Relaxed surfaces of MgTi4Co5 (P4/mmm)

Miller indices refer to the conventional cell with roughly a = 3.0 Å, c = 15.0 Å. A slab's termination, or an adsorbate's site, needn't be the most stable one. Unless it was free, the lattice is the bulk crystal's, which may come from another functional.

A (110) slab with Cl added as an adsorbate (ClCo50Mg10Ti40, net moment 25.1 μB), relaxed in r2SCAN with the first 60 atoms held:
101
Lattice="8.442 0 0 0 15.092 0 0 0 23.142" pbc="T T F"
Mg 0 0 5.949
Mg 4.221 0 5.949
Ti 0 6.069 6.049
Ti 4.221 6.069 6.049
Ti 0 9.023 6.049
Ti 4.221 9.023 6.049
Ti 0 3.097 6.092
Ti 4.221 3.097 6.092
Ti 0 11.995 6.092
Ti 4.221 11.995 6.092
Co 2.111 1.746 6.265
Co 6.332 1.746 6.265
Co 2.111 4.606 6.306
Co 6.332 4.606 6.306
Co 2.111 7.546 6.315
Co 6.332 7.546 6.315
Co 2.111 10.486 6.306
Co 6.332 10.486 6.306
Co 2.111 13.346 6.265
Co 6.332 13.346 6.265
Mg 2.111 0 8.244
Mg 6.332 0 8.244
Co 0 1.757 8.173
Co 4.221 1.757 8.173
Ti 2.111 3.052 8.212
Ti 6.332 3.052 8.212
Co 0 4.612 8.191
Co 4.221 4.612 8.191
Ti 2.111 6.056 8.2
Ti 6.332 6.056 8.2
Co 0 7.546 8.202
Co 4.221 7.546 8.202
Ti 2.111 9.036 8.2
Ti 6.332 9.036 8.2
Co 0 10.48 8.191
Co 4.221 10.48 8.191
Ti 2.111 12.04 8.212
Ti 6.332 12.04 8.212
Co 0 13.335 8.173
Co 4.221 13.335 8.173
Mg 0 0 10.321
Mg 4.221 0 10.321
Co 2.111 1.741 10.321
Co 6.332 1.741 10.321
Ti 0 3.018 10.321
Ti 4.221 3.018 10.321
Co 2.111 4.609 10.321
Co 6.332 4.609 10.321
Ti 0 6.044 10.321
Ti 4.221 6.044 10.321
Co 2.111 7.546 10.321
Co 6.332 7.546 10.321
Ti 0 9.048 10.321
Ti 4.221 9.048 10.321
Co 2.111 10.483 10.321
Co 6.332 10.483 10.321
Ti 0 12.074 10.321
Ti 4.221 12.074 10.321
Co 2.111 13.351 10.321
Co 6.332 13.351 10.321
Mg 6.331 -0.001 12.394
Ti 2.103 3.052 12.44
Ti 6.331 3.051 12.427
Ti 6.335 6.057 12.438
Co 4.222 7.549 12.441
Co 8.439 7.55 12.437
Ti 2.111 9.037 12.438
Ti 6.331 9.041 12.436
Co 0.001 10.483 12.449
Co 4.221 10.482 12.449
Ti 2.113 12.041 12.43
Ti 6.333 12.043 12.428
Mg 2.109 15.089 12.384
Co 4.208 1.751 12.469
Co 8.435 1.75 12.471
Co 0.009 4.613 12.502
Co 4.211 4.614 12.454
Ti 2.104 6.053 12.453
Co 0.007 13.336 12.471
Co 4.223 13.338 12.473
Co 6.255 4.605 14.312
Co 2.105 7.567 14.318
Co 6.345 7.553 14.32
Co 2.117 10.488 14.334
Co 6.329 10.49 14.332
Co 2.158 1.701 14.364
Co 6.383 1.755 14.366
Co 2.179 4.607 14.417
Co 6.312 13.342 14.372
Co 2.095 13.361 14.375
Ti 4.219 3.085 14.544
Ti 8.434 3.034 14.587
Ti 4.231 6.086 14.587
Ti 8.42 6.134 14.63
Ti 4.225 9.034 14.59
Ti 8.437 9.043 14.58
Ti 0.006 12.002 14.55
Ti 4.226 12.003 14.551
Mg 4.247 15.085 14.692
Mg 8.43 15.082 14.686
Cl 0.688 4.607 16.385

A (110) slab with Cl added as an adsorbate (ClCo50Mg10Ti40, net moment 25.4 μB), relaxed in r2SCAN with the first 60 atoms held:
101
Lattice="8.442 0 0 0 15.092 0 0 0 23.142" pbc="T T F"
Mg 0 0 5.949
Mg 4.221 0 5.949
Ti 0 6.069 6.049
Ti 4.221 6.069 6.049
Ti 0 9.023 6.049
Ti 4.221 9.023 6.049
Ti 0 3.097 6.092
Ti 4.221 3.097 6.092
Ti 0 11.995 6.092
Ti 4.221 11.995 6.092
Co 2.111 1.746 6.265
Co 6.332 1.746 6.265
Co 2.111 4.606 6.306
Co 6.332 4.606 6.306
Co 2.111 7.546 6.315
Co 6.332 7.546 6.315
Co 2.111 10.486 6.306
Co 6.332 10.486 6.306
Co 2.111 13.346 6.265
Co 6.332 13.346 6.265
Mg 2.111 0 8.244
Mg 6.332 0 8.244
Co 0 1.757 8.173
Co 4.221 1.757 8.173
Ti 2.111 3.052 8.212
Ti 6.332 3.052 8.212
Co 0 4.612 8.191
Co 4.221 4.612 8.191
Ti 2.111 6.056 8.2
Ti 6.332 6.056 8.2
Co 0 7.546 8.202
Co 4.221 7.546 8.202
Ti 2.111 9.036 8.2
Ti 6.332 9.036 8.2
Co 0 10.48 8.191
Co 4.221 10.48 8.191
Ti 2.111 12.04 8.212
Ti 6.332 12.04 8.212
Co 0 13.335 8.173
Co 4.221 13.335 8.173
Mg 0 0 10.321
Mg 4.221 0 10.321
Co 2.111 1.741 10.321
Co 6.332 1.741 10.321
Ti 0 3.018 10.321
Ti 4.221 3.018 10.321
Co 2.111 4.609 10.321
Co 6.332 4.609 10.321
Ti 0 6.044 10.321
Ti 4.221 6.044 10.321
Co 2.111 7.546 10.321
Co 6.332 7.546 10.321
Ti 0 9.048 10.321
Ti 4.221 9.048 10.321
Co 2.111 10.483 10.321
Co 6.332 10.483 10.321
Ti 0 12.074 10.321
Ti 4.221 12.074 10.321
Co 2.111 13.351 10.321
Co 6.332 13.351 10.321
Mg 2.109 0 12.391
Mg 6.333 0 12.391
Ti 2.111 3.048 12.426
Ti 6.331 3.048 12.426
Co 0 4.602 12.444
Ti 2.105 6.054 12.444
Ti 6.337 6.054 12.444
Co 4.221 7.546 12.434
Ti 2.105 9.038 12.444
Ti 6.337 9.038 12.444
Co 0 10.49 12.444
Ti 2.111 12.044 12.426
Ti 6.331 12.044 12.426
Co 0 1.746 12.467
Co 4.221 1.752 12.471
Co 4.221 4.607 12.452
Co 0 7.546 12.489
Co 4.221 10.485 12.452
Co 0 13.346 12.467
Co 4.221 13.34 12.471
Co 2.093 4.597 14.327
Co 6.349 4.597 14.327
Co 2.093 10.495 14.327
Co 6.349 10.495 14.327
Co 2.121 1.739 14.369
Co 6.321 1.739 14.369
Co 2.184 7.546 14.36
Co 6.258 7.546 14.36
Co 2.121 13.353 14.369
Co 6.321 13.353 14.369
Ti 0 3.059 14.543
Ti 0 12.033 14.543
Ti 4.221 3.088 14.558
Ti 0 5.974 14.625
Ti 4.221 6.046 14.576
Ti 4.221 9.046 14.576
Ti 0 9.118 14.625
Ti 4.221 12.004 14.558
Mg 0 0 14.698
Mg 4.221 0 14.705
Cl 0 7.546 16.486

A (110) slab with Cl added as an adsorbate (ClCo50Mg10Ti40, net moment 24.9 μB), relaxed in r2SCAN with the first 60 atoms held:
101
Lattice="8.442 0 0 0 15.092 0 0 0 23.142" pbc="T T F"
Mg 0 0 5.949
Mg 4.221 0 5.949
Ti 0 6.069 6.049
Ti 4.221 6.069 6.049
Ti 0 9.023 6.049
Ti 4.221 9.023 6.049
Ti 0 3.097 6.092
Ti 4.221 3.097 6.092
Ti 0 11.995 6.092
Ti 4.221 11.995 6.092
Co 2.111 1.746 6.265
Co 6.332 1.746 6.265
Co 2.111 4.606 6.306
Co 6.332 4.606 6.306
Co 2.111 7.546 6.315
Co 6.332 7.546 6.315
Co 2.111 10.486 6.306
Co 6.332 10.486 6.306
Co 2.111 13.346 6.265
Co 6.332 13.346 6.265
Mg 2.111 0 8.244
Mg 6.332 0 8.244
Co 0 1.757 8.173
Co 4.221 1.757 8.173
Ti 2.111 3.052 8.212
Ti 6.332 3.052 8.212
Co 0 4.612 8.191
Co 4.221 4.612 8.191
Ti 2.111 6.056 8.2
Ti 6.332 6.056 8.2
Co 0 7.546 8.202
Co 4.221 7.546 8.202
Ti 2.111 9.036 8.2
Ti 6.332 9.036 8.2
Co 0 10.48 8.191
Co 4.221 10.48 8.191
Ti 2.111 12.04 8.212
Ti 6.332 12.04 8.212
Co 0 13.335 8.173
Co 4.221 13.335 8.173
Mg 0 0 10.321
Mg 4.221 0 10.321
Co 2.111 1.741 10.321
Co 6.332 1.741 10.321
Ti 0 3.018 10.321
Ti 4.221 3.018 10.321
Co 2.111 4.609 10.321
Co 6.332 4.609 10.321
Ti 0 6.044 10.321
Ti 4.221 6.044 10.321
Co 2.111 7.546 10.321
Co 6.332 7.546 10.321
Ti 0 9.048 10.321
Ti 4.221 9.048 10.321
Co 2.111 10.483 10.321
Co 6.332 10.483 10.321
Ti 0 12.074 10.321
Ti 4.221 12.074 10.321
Co 2.111 13.351 10.321
Co 6.332 13.351 10.321
Mg 2.112 0.01 12.413
Mg 6.33 0.01 12.413
Ti 2.103 3.054 12.435
Ti 6.339 3.054 12.435
Co 0 4.62 12.432
Co 4.221 4.617 12.447
Ti 2.11 6.055 12.435
Ti 6.332 6.055 12.435
Co 0 7.547 12.436
Co 4.221 7.547 12.435
Ti 2.111 9.034 12.438
Ti 6.331 9.034 12.438
Co 0 10.472 12.447
Ti 2.11 12.035 12.425
Ti 6.332 12.035 12.425
Co 0 1.775 12.53
Co 4.221 1.769 12.482
Co 4.221 10.475 12.45
Co 0 13.325 12.467
Co 4.221 13.321 12.469
Co 2.099 4.621 14.325
Co 6.343 4.621 14.325
Co 2.114 7.544 14.323
Co 6.328 7.544 14.323
Co 2.112 10.476 14.33
Co 6.33 10.476 14.33
Co 2.151 1.756 14.435
Co 6.291 1.756 14.435
Co 2.105 13.323 14.367
Co 6.337 13.323 14.367
Ti 4.221 3.123 14.539
Ti 4.221 11.977 14.544
Ti 0 3.154 14.606
Ti 0 6.078 14.583
Ti 4.221 6.083 14.587
Ti 0 9.019 14.59
Ti 4.221 9.024 14.591
Ti 0 11.978 14.552
Mg 0 15.027 14.662
Mg 4.221 15.074 14.662
Cl 0 1.665 16.464

A (110) slab with OH added as an adsorbate (Co50HMg10OTi40, net moment 25.1 μB), relaxed in r2SCAN with the first 60 atoms held:
102
Lattice="8.442 0 0 0 15.092 0 0 0 23.142" pbc="T T F"
Mg 0 0 5.949
Mg 4.221 0 5.949
Ti 0 6.069 6.049
Ti 4.221 6.069 6.049
Ti 0 9.023 6.049
Ti 4.221 9.023 6.049
Ti 0 3.097 6.092
Ti 4.221 3.097 6.092
Ti 0 11.995 6.092
Ti 4.221 11.995 6.092
Co 2.111 1.746 6.265
Co 6.332 1.746 6.265
Co 2.111 4.606 6.306
Co 6.332 4.606 6.306
Co 2.111 7.546 6.315
Co 6.332 7.546 6.315
Co 2.111 10.486 6.306
Co 6.332 10.486 6.306
Co 2.111 13.346 6.265
Co 6.332 13.346 6.265
Mg 2.111 0 8.244
Mg 6.332 0 8.244
Co 0 1.757 8.173
Co 4.221 1.757 8.173
Ti 2.111 3.052 8.212
Ti 6.332 3.052 8.212
Co 0 4.612 8.191
Co 4.221 4.612 8.191
Ti 2.111 6.056 8.2
Ti 6.332 6.056 8.2
Co 0 7.546 8.202
Co 4.221 7.546 8.202
Ti 2.111 9.036 8.2
Ti 6.332 9.036 8.2
Co 0 10.48 8.191
Co 4.221 10.48 8.191
Ti 2.111 12.04 8.212
Ti 6.332 12.04 8.212
Co 0 13.335 8.173
Co 4.221 13.335 8.173
Mg 0 0 10.321
Mg 4.221 0 10.321
Co 2.111 1.741 10.321
Co 6.332 1.741 10.321
Ti 0 3.018 10.321
Ti 4.221 3.018 10.321
Co 2.111 4.609 10.321
Co 6.332 4.609 10.321
Ti 0 6.044 10.321
Ti 4.221 6.044 10.321
Co 2.111 7.546 10.321
Co 6.332 7.546 10.321
Ti 0 9.048 10.321
Ti 4.221 9.048 10.321
Co 2.111 10.483 10.321
Co 6.332 10.483 10.321
Ti 0 12.074 10.321
Ti 4.221 12.074 10.321
Co 2.111 13.351 10.321
Co 6.332 13.351 10.321
Mg 6.332 0.003 12.402
Ti 2.102 3.047 12.434
Ti 6.332 3.047 12.432
Co 4.207 4.614 12.449
Ti 2.104 6.056 12.446
Ti 6.333 6.059 12.44
Co 4.219 7.552 12.443
Co 8.44 7.552 12.431
Ti 2.11 9.039 12.439
Ti 6.331 9.039 12.439
Ti 2.112 12.041 12.431
Ti 6.332 12.042 12.429
Mg 2.109 15.088 12.386
Co 4.209 1.747 12.466
Co 8.438 1.749 12.463
Co 0.004 4.614 12.487
Co 0 10.484 12.45
Co 4.221 10.482 12.451
Co 0.005 13.337 12.472
Co 4.223 13.338 12.473
Co 6.228 4.603 14.318
Co 6.348 7.545 14.328
Co 2.092 7.559 14.318
Co 2.117 10.484 14.337
Co 6.327 10.487 14.336
Co 2.134 1.71 14.362
Co 6.382 1.773 14.383
Co 2.175 4.606 14.41
Co 6.319 13.34 14.374
Co 2.098 13.361 14.378
Ti 4.206 3.095 14.534
Ti 0.005 12.002 14.55
Ti 0.009 3.048 14.59
Ti 4.223 6.078 14.585
Ti 8.439 6.119 14.623
Ti 4.223 9.029 14.589
Ti 8.437 9.035 14.58
Ti 4.224 12.001 14.551
Mg 8.43 0 14.697
Mg 4.244 15.09 14.685
O 0.571 4.604 15.837
H 0.828 4.592 16.764

A (110) slab with OH added as an adsorbate (Co50HMg10OTi40, net moment 25.2 μB), relaxed in r2SCAN with the first 60 atoms held:
102
Lattice="8.442 0 0 0 15.092 0 0 0 23.142" pbc="T T F"
Mg 0 0 5.949
Mg 4.221 0 5.949
Ti 0 6.069 6.049
Ti 4.221 6.069 6.049
Ti 0 9.023 6.049
Ti 4.221 9.023 6.049
Ti 0 3.097 6.092
Ti 4.221 3.097 6.092
Ti 0 11.995 6.092
Ti 4.221 11.995 6.092
Co 2.111 1.746 6.265
Co 6.332 1.746 6.265
Co 2.111 4.606 6.306
Co 6.332 4.606 6.306
Co 2.111 7.546 6.315
Co 6.332 7.546 6.315
Co 2.111 10.486 6.306
Co 6.332 10.486 6.306
Co 2.111 13.346 6.265
Co 6.332 13.346 6.265
Mg 2.111 0 8.244
Mg 6.332 0 8.244
Co 0 1.757 8.173
Co 4.221 1.757 8.173
Ti 2.111 3.052 8.212
Ti 6.332 3.052 8.212
Co 0 4.612 8.191
Co 4.221 4.612 8.191
Ti 2.111 6.056 8.2
Ti 6.332 6.056 8.2
Co 0 7.546 8.202
Co 4.221 7.546 8.202
Ti 2.111 9.036 8.2
Ti 6.332 9.036 8.2
Co 0 10.48 8.191
Co 4.221 10.48 8.191
Ti 2.111 12.04 8.212
Ti 6.332 12.04 8.212
Co 0 13.335 8.173
Co 4.221 13.335 8.173
Mg 0 0 10.321
Mg 4.221 0 10.321
Co 2.111 1.741 10.321
Co 6.332 1.741 10.321
Ti 0 3.018 10.321
Ti 4.221 3.018 10.321
Co 2.111 4.609 10.321
Co 6.332 4.609 10.321
Ti 0 6.044 10.321
Ti 4.221 6.044 10.321
Co 2.111 7.546 10.321
Co 6.332 7.546 10.321
Ti 0 9.048 10.321
Ti 4.221 9.048 10.321
Co 2.111 10.483 10.321
Co 6.332 10.483 10.321
Ti 0 12.074 10.321
Ti 4.221 12.074 10.321
Co 2.111 13.351 10.321
Co 6.332 13.351 10.321
Mg 2.11 0 12.397
Mg 6.332 0 12.397
Ti 2.104 3.045 12.435
Ti 6.338 3.045 12.435
Co 4.221 4.614 12.438
Ti 2.106 6.058 12.445
Ti 6.336 6.058 12.445
Co 0 7.559 12.425
Co 4.221 7.554 12.442
Ti 2.111 9.04 12.439
Ti 6.331 9.04 12.439
Co 0 10.485 12.45
Ti 2.111 12.043 12.43
Ti 6.331 12.043 12.43
Co 0 1.74 12.451
Co 4.221 1.744 12.46
Co 0 4.615 12.494
Co 4.221 10.483 12.45
Co 0 13.338 12.47
Co 4.221 13.338 12.472
Co 2.09 7.551 14.324
Co 6.352 7.551 14.324
Co 2.119 10.485 14.336
Co 6.323 10.485 14.336
Co 2.088 1.749 14.37
Co 6.354 1.749 14.37
Co 2.2 4.602 14.369
Co 6.242 4.602 14.369
Co 2.109 13.35 14.375
Co 6.333 13.35 14.375
Ti 4.221 3.096 14.524
Ti 0 12.006 14.55
Ti 0 3.03 14.594
Ti 0 6.132 14.621
Ti 4.221 6.08 14.588
Ti 0 9.042 14.578
Ti 4.221 9.033 14.588
Ti 4.221 12.001 14.551
Mg 0 0 14.699
Mg 4.221 0 14.678
O 0 4.602 15.91
H 0 4.586 16.871

A (110) slab with OH added as an adsorbate (Co50HMg10OTi40, net moment 24.7 μB), relaxed in r2SCAN with the first 60 atoms held:
102
Lattice="8.442 0 0 0 15.092 0 0 0 23.142" pbc="T T F"
Mg 0 0 5.949
Mg 4.221 0 5.949
Ti 0 6.069 6.049
Ti 4.221 6.069 6.049
Ti 0 9.023 6.049
Ti 4.221 9.023 6.049
Ti 0 3.097 6.092
Ti 4.221 3.097 6.092
Ti 0 11.995 6.092
Ti 4.221 11.995 6.092
Co 2.111 1.746 6.265
Co 6.332 1.746 6.265
Co 2.111 4.606 6.306
Co 6.332 4.606 6.306
Co 2.111 7.546 6.315
Co 6.332 7.546 6.315
Co 2.111 10.486 6.306
Co 6.332 10.486 6.306
Co 2.111 13.346 6.265
Co 6.332 13.346 6.265
Mg 2.111 0 8.244
Mg 6.332 0 8.244
Co 0 1.757 8.173
Co 4.221 1.757 8.173
Ti 2.111 3.052 8.212
Ti 6.332 3.052 8.212
Co 0 4.612 8.191
Co 4.221 4.612 8.191
Ti 2.111 6.056 8.2
Ti 6.332 6.056 8.2
Co 0 7.546 8.202
Co 4.221 7.546 8.202
Ti 2.111 9.036 8.2
Ti 6.332 9.036 8.2
Co 0 10.48 8.191
Co 4.221 10.48 8.191
Ti 2.111 12.04 8.212
Ti 6.332 12.04 8.212
Co 0 13.335 8.173
Co 4.221 13.335 8.173
Mg 0 0 10.321
Mg 4.221 0 10.321
Co 2.111 1.741 10.321
Co 6.332 1.741 10.321
Ti 0 3.018 10.321
Ti 4.221 3.018 10.321
Co 2.111 4.609 10.321
Co 6.332 4.609 10.321
Ti 0 6.044 10.321
Ti 4.221 6.044 10.321
Co 2.111 7.546 10.321
Co 6.332 7.546 10.321
Ti 0 9.048 10.321
Ti 4.221 9.048 10.321
Co 2.111 10.483 10.321
Co 6.332 10.483 10.321
Ti 0 12.074 10.321
Ti 4.221 12.074 10.321
Co 2.111 13.351 10.321
Co 6.332 13.351 10.321
Mg 2.108 0.013 12.416
Mg 6.333 0.002 12.402
Ti 2.104 3.052 12.43
Ti 6.335 3.06 12.427
Co 4.217 4.615 12.448
Co 8.44 4.619 12.431
Ti 2.107 6.054 12.436
Ti 6.331 6.053 12.441
Co 4.22 7.545 12.438
Co 8.441 7.546 12.439
Ti 2.11 9.034 12.44
Ti 6.331 9.033 12.44
Co -0.001 10.474 12.448
Ti 2.108 12.036 12.426
Ti 6.333 12.036 12.428
Co 4.211 1.763 12.485
Co 8.438 1.773 12.502
Co 4.222 10.476 12.45
Co 0 13.333 12.478
Co 4.223 13.321 12.469
Co 2.094 4.612 14.32
Co 6.346 4.606 14.338
Co 2.113 7.542 14.325
Co 6.327 7.54 14.328
Co 2.112 10.476 14.332
Co 6.329 10.48 14.334
Co 2.144 1.75 14.444
Co 6.237 1.75 14.377
Co 2.112 13.318 14.366
Co 6.35 13.344 14.384
Ti 4.211 3.104 14.537
Ti 4.222 11.981 14.544
Ti 0.006 3.105 14.593
Ti 4.215 6.076 14.586
Ti 8.441 6.056 14.586
Ti 4.221 9.024 14.59
Ti 8.44 9.015 14.589
Ti 8.438 11.989 14.557
Mg 0.003 15.054 14.73
Mg 4.205 15.073 14.669
O 0.558 1.603 15.832
H 0.808 1.687 16.758
